Relaxed structures from a DFT study of Fe on W's site beside an adatom of H in free-standing monolayer 2H-WSe2

They can include metastable forms and reference structures, such as a clean host or a free molecule. Learned potentials proposed many of the starting structures, and made any amorphous part.

A slab (FeHSe72W35, charge +2, net moment 1 μB), relaxed in HSE06:
109
Lattice="19.7233 0 0 -9.8616 17.0809 0 0 0 19" pbc="T T F"
Se 0.022 1.948 7.206
Se 3.307 1.909 7.192
Se 6.594 1.903 7.197
Se 9.871 1.9 7.214
Se 13.15 1.893 7.243
Se 8.228 4.75 7.212
Se 11.508 4.743 7.223
Se 14.788 4.734 7.229
Se -1.649 4.752 7.208
Se 1.654 4.795 7.177
Se 4.945 4.758 7.197
Se -3.294 7.587 7.219
Se -0.004 7.601 7.21
Se 3.293 7.604 7.21
Se 6.581 7.598 7.214
Se 9.862 7.594 7.223
Se 13.145 7.588 7.22
Se -4.938 10.434 7.218
Se -1.646 10.437 7.213
Se 1.644 10.442 7.218
Se 4.93 10.439 7.23
Se 8.214 10.441 7.242
Se 11.494 10.439 7.229
Se -6.57 13.276 7.208
Se -3.281 13.276 7.21
Se 0.004 13.283 7.217
Se 3.291 13.287 7.249
Se -8.165 16.126 7.207
Se -4.882 16.115 7.176
Se -1.63 16.13 7.21
Se 1.645 16.13 7.23
Se 16.426 1.856 7.269
Se 6.56 13.282 7.264
Se 9.82 13.296 7.268
Se 4.922 16.12 7.265
Se 8.277 16.165 7.504
Fe 0.259 0.151 8.784
W 1.66 2.917 8.843
W -6.505 17.06 8.843
W 6.581 0.004 8.864
W 9.859 0.006 8.882
W 8.224 2.848 8.872
W 11.5 2.848 8.891
W 14.789 2.85 8.91
W -1.654 2.875 8.888
W 4.948 2.857 8.855
W 0.007 5.697 8.869
W 3.295 5.697 8.864
W 6.579 5.697 8.872
W 9.864 5.695 8.883
W 13.148 5.694 8.888
W 16.434 5.688 8.885
W -1.648 8.54 8.877
W 1.643 8.541 8.875
W 4.935 8.534 8.882
W 8.217 8.535 8.891
W 11.506 8.539 8.888
W 14.787 8.537 8.883
W -3.29 11.383 8.877
W -0.004 11.385 8.881
W 3.28 11.376 8.896
W 6.562 11.374 8.912
W 9.862 11.381 8.91
W 13.143 11.388 8.885
W -8.199 14.209 8.888
W -4.924 14.238 8.868
W -1.643 14.232 8.875
W 1.631 14.233 8.896
W 4.921 14.228 8.937
W 3.27 17.077 8.913
W 8.163 14.148 8.99
W 6.473 17.075 8.99
Se 0.032 1.888 10.465
Se 3.296 1.903 10.497
Se 6.577 1.903 10.529
Se 9.852 1.901 10.549
Se 4.937 4.744 10.53
Se 8.218 4.744 10.539
Se 1.654 4.769 10.541
Se -3.288 7.592 10.544
Se -0.001 7.594 10.536
Se 3.286 7.586 10.537
Se 6.573 7.581 10.549
Se -4.93 10.437 10.544
Se -1.649 10.435 10.542
Se 1.63 10.428 10.549
Se -3.286 13.282 10.536
Se -0.016 13.278 10.549
Se -4.904 16.128 10.54
Se -1.649 16.133 10.537
Se -8.211 16.165 10.464
Se 13.13 1.908 10.568
Se 16.433 1.929 10.589
Se 11.501 4.749 10.551
Se -1.631 4.765 10.551
Se 14.788 4.758 10.56
Se 9.863 7.585 10.551
Se 13.149 7.591 10.552
Se 4.912 10.41 10.561
Se 8.217 10.416 10.567
Se 11.515 10.427 10.559
Se 6.514 13.214 10.623
Se -6.551 13.286 10.551
Se 3.253 13.265 10.569
Se 9.887 13.266 10.589
Se 1.61 16.129 10.561
Se 4.84 16.114 10.623
Se 8.115 16.071 10.712
H 7.268 15.583 11.824

A slab (FeHSe72W35, charge +2, net moment 1 μB), relaxed in HSE06:
109
Lattice="19.7233 0 0 -9.8616 17.0809 0 0 0 19" pbc="T T F"
Se -6.54 13.252 7.641
Se 6.54 13.251 7.641
Se 3.245 1.925 7.747
Se 6.562 1.905 7.696
Se 9.861 1.901 7.682
Se 13.161 1.905 7.694
Se 16.48 1.924 7.744
Se 4.923 4.739 7.709
Se 8.214 4.738 7.685
Se 11.509 4.738 7.683
Se 14.801 4.739 7.707
Se -1.633 4.751 7.742
Se 1.634 4.751 7.743
Se -3.284 7.587 7.693
Se 0 7.582 7.718
Se 3.284 7.586 7.694
Se 6.571 7.577 7.675
Se 9.862 7.576 7.671
Se 13.152 7.577 7.673
Se -4.924 10.425 7.669
Se -1.64 10.434 7.678
Se 1.64 10.433 7.679
Se 4.924 10.424 7.67
Se 8.213 10.416 7.658
Se 11.51 10.416 7.658
Se -3.279 13.284 7.672
Se 0 13.286 7.674
Se 3.279 13.283 7.671
Se 9.862 13.261 7.657
Se -8.198 16.093 7.69
Se -4.927 16.134 7.675
Se -1.646 16.139 7.681
Se 1.645 16.139 7.68
Se 4.926 16.133 7.674
Se 8.196 16.09 7.687
Se 0.001 1.835 7.987
W 6.57 0.001 9.35
W 9.862 0.004 9.344
W 13.153 0.001 9.348
W 9.862 5.687 9.343
W 4.939 8.538 9.343
W 8.217 8.53 9.332
W 11.507 8.53 9.331
W 14.785 8.538 9.341
W -3.286 11.386 9.335
W 0 11.391 9.341
W 3.287 11.385 9.336
W 6.575 11.376 9.325
W 9.862 11.364 9.317
W 13.148 11.376 9.325
W -8.169 14.177 9.312
W -4.933 14.225 9.333
W -1.642 14.237 9.338
W 1.642 14.236 9.337
W 4.933 14.225 9.332
W 8.169 14.177 9.311
Fe 9.858 16.807 9.276
W 4.931 2.845 9.381
W 8.219 2.844 9.351
W 11.505 2.844 9.35
W 14.793 2.845 9.378
W -3.294 5.709 9.377
W 0 5.706 9.413
W 3.294 5.709 9.379
W 6.578 5.694 9.354
W 13.146 5.693 9.352
W -1.649 8.552 9.359
W 1.65 8.552 9.36
W -6.543 17.074 9.363
W 6.544 17.072 9.361
W -1.685 2.934 9.475
W 1.686 2.934 9.477
Se -8.225 16.094 10.943
Se 8.222 16.093 10.943
Se 6.59 1.891 11.025
Se 9.862 1.895 11.014
Se 13.135 1.891 11.023
Se 8.225 4.744 11.013
Se 11.5 4.743 11.012
Se 4.951 4.754 11.034
Se 14.773 4.754 11.032
Se -3.304 7.623 11.023
Se 0 7.637 11.037
Se 3.304 7.623 11.025
Se 6.583 7.595 11.01
Se 9.862 7.588 10.998
Se 13.141 7.595 11.008
Se -4.935 10.439 10.996
Se 4.935 10.439 10.997
Se 8.221 10.428 10.99
Se 11.503 10.428 10.989
Se -1.647 10.456 11.01
Se 1.646 10.456 11.011
Se -6.557 13.257 11.005
Se -3.284 13.282 10.997
Se 0 13.289 11.003
Se 3.284 13.282 10.997
Se 6.557 13.257 11.005
Se 9.862 13.265 10.965
Se -4.915 16.106 11.02
Se -1.641 16.129 11.006
Se 1.642 16.129 11.006
Se 4.914 16.106 11.018
Se 3.313 1.882 11.068
Se 16.411 1.881 11.066
Se -1.685 4.849 11.102
Se 1.685 4.85 11.103
H 0.001 0.817 11.259
Se 0 2.293 11.359

A slab (FeHSe72W35, charge +2, net moment 3 μB), relaxed in HSE06:
109
Lattice="19.7233 0 0 -9.8616 17.0809 0 0 0 19" pbc="T T F"
Se 0.031 2.049 7.142
Se 3.313 1.914 7.191
Se 6.595 1.901 7.211
Se 9.875 1.896 7.227
Se 8.232 4.745 7.224
Se 11.513 4.736 7.236
Se 14.794 4.728 7.235
Se -1.651 4.783 7.213
Se 1.668 4.826 7.185
Se 4.95 4.764 7.206
Se -3.294 7.598 7.229
Se -0.002 7.621 7.216
Se 3.297 7.617 7.221
Se 6.583 7.594 7.23
Se 9.865 7.586 7.238
Se 13.149 7.582 7.232
Se -4.941 10.435 7.233
Se -1.647 10.447 7.226
Se 4.931 10.44 7.249
Se 11.496 10.426 7.249
Se 1.644 10.451 7.234
Se -6.575 13.271 7.208
Se -3.289 13.283 7.229
Se 0.003 13.288 7.233
Se -8.212 16.124 7.238
Se -4.899 16.118 7.186
Se -1.633 16.132 7.223
Se 1.647 16.129 7.249
Se 16.448 1.838 7.282
Se 13.161 1.886 7.257
Se 8.21 10.427 7.263
Se 3.295 13.287 7.273
Se 6.565 13.275 7.285
Se 9.822 13.265 7.297
Se 4.924 16.109 7.284
Se 8.309 16.158 7.571
Fe 0.271 0.329 8.757
W 1.662 2.932 8.836
W -6.515 17.072 8.847
W 6.573 0 8.876
W 9.856 0.006 8.898
W 8.228 2.845 8.885
W 11.507 2.841 8.904
W 14.805 2.846 8.917
W -1.619 2.894 8.881
W 4.945 2.862 8.862
W 0.01 5.722 8.873
W 3.306 5.713 8.875
W 6.582 5.692 8.886
W 9.868 5.687 8.896
W 13.157 5.687 8.899
W 16.431 5.696 8.892
W -1.646 8.55 8.888
W 1.644 8.549 8.889
W 4.936 8.535 8.899
W 8.218 8.523 8.909
W 11.512 8.524 8.904
W 14.787 8.537 8.895
W -3.293 11.385 8.891
W -0.007 11.391 8.897
W 3.281 11.375 8.916
W 6.56 11.365 8.936
W 9.859 11.356 8.934
W 13.144 11.391 8.901
W -4.947 14.243 8.881
W -1.645 14.237 8.89
W 1.629 14.232 8.915
W 11.526 14.157 8.904
W 3.276 17.073 8.931
W 8.16 14.097 9.032
W 4.929 14.224 8.962
W 6.476 17.05 9.006
Se -8.286 16.181 10.42
Se 3.29 1.908 10.499
Se 6.574 1.903 10.537
Se 0.034 1.952 10.489
Se 4.938 4.745 10.542
Se -1.629 4.782 10.549
Se 1.661 4.785 10.54
Se -0.001 7.605 10.55
Se -3.296 13.29 10.545
Se -4.928 16.136 10.549
Se 9.856 1.9 10.563
Se 13.145 1.908 10.579
Se 16.462 1.918 10.585
Se 8.221 4.738 10.553
Se 11.508 4.742 10.563
Se 14.798 4.751 10.569
Se -3.286 7.597 10.555
Se 3.287 7.593 10.553
Se 6.573 7.572 10.565
Se 9.868 7.573 10.568
Se 13.156 7.581 10.566
Se -4.931 10.436 10.559
Se -1.652 10.441 10.557
Se 1.627 10.432 10.566
Se 4.909 10.404 10.583
Se 8.213 10.397 10.591
Se 11.523 10.409 10.576
Se 9.898 13.228 10.62
Se -6.552 13.284 10.581
Se -0.02 13.282 10.567
Se 3.252 13.264 10.589
Se -1.656 16.136 10.551
Se 1.61 16.131 10.578
Se 4.842 16.111 10.647
Se 6.506 13.192 10.663
Se 8.125 16.044 10.723
H 7.29 15.593 11.858

A slab (FeHSe72W35, charge +2, net moment 3 μB), relaxed in HSE06:
109
Lattice="19.7233 0 0 -9.8616 17.0809 0 0 0 19" pbc="T T F"
Se -6.518 13.222 7.647
Se 6.549 13.262 7.648
Se -8.11 16.031 7.622
Se 6.554 1.903 7.703
Se 9.854 1.901 7.696
Se 13.15 1.91 7.717
Se 4.912 4.733 7.723
Se 8.206 4.737 7.699
Se 11.501 4.739 7.7
Se 14.791 4.75 7.728
Se -3.284 7.586 7.711
Se -0.001 7.579 7.741
Se 3.282 7.586 7.712
Se 6.566 7.574 7.687
Se 9.856 7.573 7.683
Se 13.149 7.577 7.69
Se -4.913 10.414 7.679
Se -1.632 10.429 7.694
Se 1.645 10.433 7.693
Se 4.926 10.426 7.681
Se 8.211 10.414 7.67
Se 11.513 10.407 7.664
Se -3.261 13.271 7.676
Se 0.01 13.283 7.686
Se 3.289 13.288 7.69
Se 9.863 13.251 7.652
Se -4.896 16.118 7.677
Se -1.635 16.134 7.691
Se 1.648 16.141 7.696
Se 4.924 16.14 7.674
Se 8.213 16.131 7.713
Se 3.216 1.914 7.761
Se 16.453 1.942 7.777
Se -1.64 4.75 7.763
Se 1.623 4.757 7.762
Se -0.019 1.805 8.066
Fe 10.003 16.68 9.241
W 8.213 8.527 9.343
W 11.501 8.529 9.344
W -3.28 11.381 9.348
W 3.292 11.385 9.349
W 6.576 11.384 9.334
W 9.869 11.362 9.321
W 13.157 11.356 9.333
W -8.156 14.167 9.301
W -4.912 14.21 9.335
W -1.634 14.23 9.349
W 4.949 14.241 9.344
W 8.184 14.178 9.311
W 6.578 0 9.356
W 9.863 0.004 9.358
W 13.156 -0.001 9.367
W 16.358 0.017 9.376
W 4.918 2.833 9.388
W 8.207 2.839 9.363
W 11.49 2.846 9.368
W 14.773 2.861 9.404
W -3.299 5.716 9.401
W -0.007 5.703 9.439
W 3.288 5.706 9.397
W 6.568 5.691 9.367
W 9.854 5.687 9.357
W 13.136 5.698 9.371
W 4.94 8.54 9.357
W 14.785 8.537 9.357
W -1.65 8.552 9.378
W 1.65 8.555 9.377
W 0.007 11.391 9.356
W 1.645 14.239 9.352
W -6.539 17.031 9.353
W 1.662 2.951 9.495
W 17.996 2.966 9.524
Se 8.274 16.144 10.901
Se 6.577 1.886 11.035
Se 9.85 1.894 11.03
Se 13.116 1.893 11.042
Se 4.943 4.742 11.046
Se 8.215 4.741 11.025
Se 11.487 4.746 11.03
Se -3.308 7.63 11.044
Se 3.306 7.625 11.04
Se 6.58 7.593 11.023
Se 9.855 7.589 11.012
Se 13.134 7.6 11.024
Se -4.929 10.435 11.012
Se 4.941 10.444 11.01
Se 8.223 10.431 10.995
Se 11.503 10.426 11
Se -1.641 10.457 11.026
Se 1.653 10.459 11.028
Se -6.547 13.242 11.001
Se -3.274 13.275 11.01
Se 0.007 13.289 11.018
Se 3.296 13.287 11.005
Se 6.576 13.272 11.011
Se 9.869 13.266 10.963
Se -8.169 16.059 10.963
Se -4.899 16.094 11.017
Se -1.638 16.125 11.017
Se 1.641 16.13 11.022
Se 4.915 16.107 11.049
Se 3.286 1.859 11.064
Se 16.373 1.89 11.098
Se 14.759 4.769 11.057
Se -1.7 4.874 11.145
Se 1.682 4.855 11.128
Se 0 7.642 11.056
H -0.012 0.833 11.211
Se -0.028 2.302 11.378

A slab (FeHSe72W35, charge +2, net moment 1 μB), relaxed in HSE06:
109
Lattice="19.7233 0 0 -9.8616 17.0809 0 0 0 19" pbc="T T F"
Se 0.022 1.948 7.206
Se 3.307 1.91 7.192
Se 6.594 1.904 7.197
Se 9.872 1.902 7.213
Se 13.151 1.895 7.242
Se 11.509 4.745 7.222
Se 14.789 4.736 7.228
Se -1.648 4.754 7.207
Se 1.654 4.795 7.176
Se 4.945 4.76 7.197
Se 8.228 4.751 7.211
Se -3.293 7.589 7.217
Se -0.003 7.602 7.209
Se 3.294 7.605 7.209
Se 6.582 7.599 7.213
Se 9.863 7.595 7.222
Se 13.146 7.59 7.219
Se -4.937 10.435 7.217
Se -1.645 10.438 7.212
Se 1.645 10.444 7.217
Se 4.932 10.441 7.23
Se 8.215 10.443 7.241
Se 11.495 10.44 7.227
Se -6.569 13.278 7.207
Se -3.28 13.278 7.209
Se 0.005 13.285 7.217
Se 3.292 13.289 7.249
Se -8.164 16.127 7.206
Se -4.882 16.117 7.176
Se -1.629 16.132 7.209
Se 1.646 16.132 7.23
Se 16.426 1.857 7.268
Se 6.561 13.284 7.263
Se 9.822 13.298 7.267
Se 4.923 16.122 7.264
Se 8.277 16.167 7.501
Fe 0.258 0.149 8.784
W 1.66 2.918 8.843
W -6.505 17.06 8.843
W 6.582 0.006 8.863
W 9.86 0.008 8.882
W 8.224 2.85 8.872
W 11.501 2.85 8.89
W -1.655 2.876 8.887
W 4.948 2.858 8.854
W 14.789 2.852 8.909
W 0.008 5.698 8.868
W 3.295 5.698 8.863
W 6.579 5.699 8.872
W 9.865 5.696 8.881
W 13.149 5.696 8.887
W 16.435 5.69 8.884
W -1.647 8.541 8.876
W 1.644 8.543 8.874
W 4.936 8.536 8.882
W 8.218 8.536 8.89
W 11.507 8.54 8.887
W 14.788 8.539 8.882
W -3.289 11.384 8.876
W -0.003 11.386 8.88
W 3.281 11.378 8.895
W 6.564 11.376 8.911
W 9.864 11.383 8.909
W 13.144 11.389 8.884
W -8.198 14.21 8.887
W -4.923 14.24 8.868
W -1.642 14.234 8.874
W 1.632 14.234 8.895
W 4.923 14.23 8.936
W 3.271 17.078 8.912
W 8.164 14.151 8.988
W 6.475 17.077 8.988
Se 0.031 1.888 10.463
Se 3.296 1.904 10.496
Se 6.578 1.904 10.528
Se 9.853 1.903 10.548
Se 4.937 4.745 10.529
Se 8.219 4.746 10.538
Se 1.654 4.77 10.54
Se -3.287 7.594 10.543
Se 0 7.595 10.535
Se 3.287 7.588 10.536
Se 6.574 7.582 10.548
Se -4.929 10.438 10.543
Se -1.648 10.436 10.541
Se 1.631 10.429 10.548
Se -3.285 13.284 10.535
Se -0.015 13.28 10.548
Se -4.904 16.13 10.54
Se -1.648 16.135 10.536
Se -8.211 16.165 10.463
Se 13.131 1.91 10.566
Se 16.433 1.93 10.588
Se -1.63 4.766 10.55
Se 11.502 4.751 10.55
Se 14.789 4.76 10.558
Se 9.864 7.587 10.55
Se 13.15 7.593 10.551
Se 4.914 10.412 10.56
Se 8.219 10.418 10.566
Se 11.516 10.429 10.558
Se 6.516 13.217 10.622
Se -6.55 13.287 10.55
Se 3.255 13.267 10.568
Se 9.887 13.268 10.588
Se 1.612 16.131 10.56
Se 4.842 16.116 10.622
Se 8.115 16.072 10.712
H 7.266 15.585 11.824

A slab (FeHSe72W35, charge +1), relaxed in HSE06:
109
Lattice="19.7233 0 0 -9.8616 17.0809 0 0 0 19" pbc="T T F"
Se 0.007 1.889 7.22
Se 3.307 1.909 7.196
Se 6.59 1.902 7.223
Se 9.875 1.9 7.245
Se -1.648 4.732 7.246
Se 1.647 4.763 7.21
Se 4.942 4.756 7.223
Se 8.228 4.751 7.24
Se -3.291 7.585 7.247
Se -0.001 7.595 7.234
Se 3.293 7.599 7.236
Se 6.583 7.601 7.245
Se -4.937 10.437 7.247
Se -1.643 10.438 7.241
Se 1.65 10.444 7.247
Se -6.588 13.287 7.245
Se -3.284 13.281 7.234
Se 0.008 13.287 7.246
Se -8.222 16.142 7.219
Se -4.912 16.125 7.208
Se -1.633 16.133 7.235
Se 16.437 1.844 7.307
Se 13.163 1.894 7.276
Se 11.512 4.743 7.254
Se 14.795 4.729 7.263
Se 9.864 7.598 7.253
Se 13.147 7.59 7.254
Se 4.938 10.448 7.26
Se 11.494 10.448 7.261
Se 8.223 10.452 7.274
Se 3.302 13.293 7.277
Se 6.584 13.308 7.313
Se 9.816 13.313 7.304
Se 1.657 16.133 7.261
Se 4.956 16.129 7.314
Se 8.313 16.188 7.504
Fe 0.191 0.109 8.723
W 3.299 0.002 8.852
W 6.573 0.004 8.886
W 9.86 0.004 8.908
W 13.143 0.001 8.943
W -1.631 2.837 8.918
W 8.222 2.848 8.898
W 11.507 2.848 8.921
W 14.802 2.846 8.946
W 1.651 2.854 8.853
W 4.938 2.851 8.876
W 0.007 5.692 8.89
W 3.29 5.69 8.887
W 6.578 5.696 8.898
W 9.865 5.696 8.911
W 13.153 5.692 8.919
W 16.437 5.688 8.914
W -4.931 8.54 8.911
W -1.643 8.538 8.902
W 1.644 8.538 8.9
W 4.933 8.537 8.908
W 8.22 8.541 8.92
W 11.506 8.544 8.918
W -6.578 11.391 8.913
W -3.289 11.388 8.902
W -0.001 11.387 8.906
W 3.286 11.383 8.923
W 6.572 11.381 8.941
W 9.866 11.396 8.943
W -8.221 14.249 8.917
W -4.928 14.241 8.889
W -1.645 14.235 8.899
W 1.64 14.234 8.924
W 4.925 14.231 8.97
W 8.195 14.209 9.033
W 6.541 17.072 9.035
Se 0.015 1.783 10.433
Se -8.309 16.202 10.432
Se 3.285 1.896 10.523
Se 6.569 1.9 10.549
Se 1.647 4.728 10.545
Se -4.943 16.143 10.544
Se 9.852 1.9 10.572
Se 13.139 1.908 10.599
Se 16.451 1.926 10.629
Se -1.624 4.75 10.566
Se 4.93 4.738 10.55
Se 8.215 4.743 10.564
Se 11.503 4.749 10.579
Se 14.797 4.758 10.59
Se -3.282 7.593 10.571
Se 0.003 7.585 10.56
Se 3.284 7.579 10.56
Se 6.572 7.582 10.572
Se 9.864 7.588 10.579
Se 13.153 7.594 10.578
Se -4.927 10.442 10.571
Se -1.646 10.437 10.565
Se 1.634 10.427 10.572
Se 4.918 10.416 10.586
Se 8.222 10.425 10.597
Se 11.519 10.436 10.588
Se 6.533 13.229 10.641
Se -6.561 13.299 10.565
Se -3.291 13.29 10.559
Se -0.015 13.282 10.572
Se 3.259 13.268 10.601
Se 9.894 13.283 10.627
Se -1.657 16.135 10.559
Se 1.617 16.132 10.587
Se 4.862 16.123 10.643
Se 8.12 16.073 10.845
H 7.135 15.503 11.804

A slab (FeHSe72W35, charge +1, net moment 2 μB), relaxed in HSE06:
109
Lattice="19.7233 0 0 -9.8616 17.0809 0 0 0 19" pbc="T T F"
Se 3.3 1.911 7.193
Se 6.591 1.899 7.207
Se 9.872 1.896 7.227
Se 0.019 2.007 7.172
Se 8.228 4.745 7.222
Se 11.51 4.738 7.234
Se 14.792 4.732 7.239
Se -1.652 4.774 7.212
Se 1.659 4.819 7.177
Se 4.944 4.759 7.205
Se -3.294 7.595 7.227
Se -0.003 7.616 7.217
Se 3.295 7.615 7.218
Se 6.58 7.596 7.227
Se 9.862 7.588 7.235
Se 13.147 7.584 7.232
Se -4.935 10.432 7.23
Se -1.645 10.444 7.225
Se 4.93 10.441 7.244
Se 11.496 10.43 7.244
Se 1.646 10.451 7.231
Se -6.564 13.263 7.212
Se -3.281 13.279 7.223
Se 0.006 13.286 7.231
Se -8.178 16.102 7.216
Se -4.893 16.117 7.188
Se -1.631 16.13 7.221
Se 1.65 16.129 7.245
Se 13.155 1.888 7.255
Se 16.434 1.852 7.277
Se 8.21 10.433 7.258
Se 3.296 13.29 7.267
Se 6.566 13.28 7.283
Se 9.823 13.276 7.284
Se 4.936 16.119 7.285
Se 8.328 16.167 7.565
Fe 0.324 0.265 8.751
W 1.657 2.94 8.835
W -6.526 17.06 8.842
W 6.578 0 8.873
W 9.859 0.002 8.894
W 8.222 2.845 8.882
W 11.504 2.844 8.902
W 14.794 2.847 8.918
W -1.656 2.896 8.883
W 4.942 2.855 8.858
W -3.288 5.699 8.893
W 0.01 5.713 8.871
W 3.296 5.71 8.87
W 6.578 5.693 8.881
W 9.865 5.689 8.893
W 13.151 5.69 8.898
W -1.648 8.547 8.886
W 1.644 8.549 8.885
W 4.933 8.536 8.894
W 8.217 8.527 8.904
W 11.508 8.529 8.9
W 14.79 8.537 8.894
W -6.573 11.382 8.896
W -3.289 11.384 8.888
W -0.004 11.389 8.893
W 3.282 11.379 8.91
W 6.558 11.366 8.929
W 9.86 11.365 8.925
W -4.929 14.236 8.877
W -1.643 14.234 8.887
W 1.633 14.233 8.91
W 11.526 14.167 8.894
W 3.274 17.074 8.926
W 8.168 14.117 9.018
W 4.926 14.226 8.955
W 6.491 17.074 9.004
Se -8.258 16.154 10.439
Se 0.035 1.915 10.46
Se 3.279 1.904 10.491
Se 6.569 1.9 10.534
Se 4.932 4.741 10.533
Se 8.216 4.739 10.547
Se 1.655 4.779 10.541
Se 0 7.601 10.544
Se 3.285 7.591 10.547
Se -3.289 13.287 10.545
Se -4.925 16.134 10.541
Se -1.653 16.134 10.547
Se 9.852 1.899 10.557
Se 13.137 1.906 10.577
Se 16.448 1.934 10.592
Se 11.504 4.744 10.56
Se -1.627 4.775 10.552
Se 14.794 4.756 10.566
Se -3.286 7.597 10.554
Se 6.571 7.575 10.558
Se 9.864 7.577 10.562
Se 13.153 7.585 10.561
Se -4.927 10.434 10.556
Se -1.649 10.44 10.553
Se 1.63 10.432 10.561
Se 4.91 10.407 10.576
Se 8.214 10.405 10.582
Se 11.52 10.416 10.569
Se 6.511 13.202 10.648
Se 9.899 13.24 10.607
Se -6.546 13.28 10.564
Se -0.016 13.281 10.562
Se 3.255 13.267 10.584
Se 1.614 16.13 10.574
Se 4.852 16.117 10.636
Se 8.137 16.062 10.719
H 7.28 15.587 11.828

A slab (FeHSe72W35, charge +1, net moment 2 μB), relaxed in HSE06:
109
Lattice="19.7233 0 0 -9.8616 17.0809 0 0 0 19" pbc="T T F"
Se -1.659 4.815 7.641
Se 6.561 1.888 7.721
Se 9.846 1.898 7.686
Se 13.13 1.901 7.666
Se 16.421 1.912 7.656
Se -0.021 1.995 7.655
Se 4.928 4.728 7.706
Se 8.209 4.739 7.696
Se 11.492 4.748 7.681
Se 1.651 4.768 7.679
Se 14.777 4.762 7.664
Se -3.295 7.615 7.676
Se 0.003 7.614 7.678
Se 3.293 7.594 7.69
Se 6.575 7.585 7.695
Se 9.858 7.592 7.697
Se 13.14 7.599 7.686
Se -4.931 10.444 7.705
Se 1.645 10.444 7.685
Se 4.937 10.433 7.692
Se 8.229 10.436 7.711
Se 11.51 10.439 7.722
Se -1.646 10.451 7.69
Se -3.299 13.292 7.733
Se -0.007 13.287 7.691
Se 3.283 13.28 7.684
Se 6.568 13.267 7.678
Se -1.654 16.13 7.706
Se 1.629 16.131 7.679
Se 4.895 16.119 7.65
Se 8.187 16.108 7.699
Se 3.283 1.843 7.754
Se -6.567 13.286 7.757
Se 9.906 13.287 7.764
Se -4.944 16.118 7.76
Se -8.325 16.165 8.05
Fe 19.412 0.259 9.243
W 13.142 0.002 9.332
W 11.498 2.847 9.34
W -1.664 2.941 9.303
W 14.778 2.858 9.318
W -3.298 5.712 9.329
W -0.011 5.713 9.335
W 13.142 5.695 9.339
W -1.645 8.549 9.344
W 1.647 8.548 9.347
W 3.289 11.385 9.349
W 1.642 14.235 9.346
W 4.929 14.237 9.341
W 6.519 17.067 9.309
W 9.863 0.004 9.353
W 4.924 2.845 9.388
W 8.217 2.845 9.364
W 1.654 2.896 9.358
W 3.287 5.699 9.357
W 6.57 5.691 9.361
W 9.856 5.691 9.353
W 4.933 8.538 9.356
W 8.214 8.532 9.363
W 11.505 8.53 9.365
W 14.789 8.536 9.352
W -6.557 11.365 9.393
W -3.28 11.378 9.372
W 0.004 11.389 9.352
W 6.572 11.385 9.362
W 9.864 11.37 9.395
W -4.924 14.224 9.429
W -1.631 14.233 9.372
W 8.192 14.167 9.368
W -3.274 17.075 9.392
W 11.563 14.119 9.505
W -6.493 17.071 9.49
Se -0.04 1.94 10.941
Se 8.224 16.146 10.925
Se 6.587 1.907 11.042
Se 9.87 1.9 11.016
Se 13.15 1.903 10.992
Se 16.434 1.91 10.958
Se 8.219 4.745 11.022
Se 11.505 4.741 11.006
Se 14.787 4.744 10.992
Se -1.66 4.785 11.004
Se 1.627 4.782 11.02
Se 4.928 4.757 11.031
Se -3.287 7.592 11.005
Se -0.001 7.603 11.004
Se 3.284 7.599 11.017
Se 6.569 7.587 11.024
Se 9.858 7.578 11.023
Se 13.151 7.576 11.016
Se -4.907 10.403 11.037
Se -1.628 10.431 11.021
Se 1.648 10.44 11.013
Se 4.925 10.435 11.018
Se 8.202 10.417 11.035
Se 11.51 10.404 11.047
Se -3.248 13.263 11.049
Se 0.018 13.281 11.022
Se 3.286 13.288 11.005
Se 6.54 13.278 11.034
Se -1.61 16.13 11.035
Se 1.651 16.135 11.006
Se 4.917 16.136 11.003
Se 3.272 1.932 11.07
Se -6.495 13.182 11.127
Se 9.824 13.245 11.083
Se -4.831 16.116 11.114
H -9.191 16.641 11.183
Se -7.906 15.928 11.359
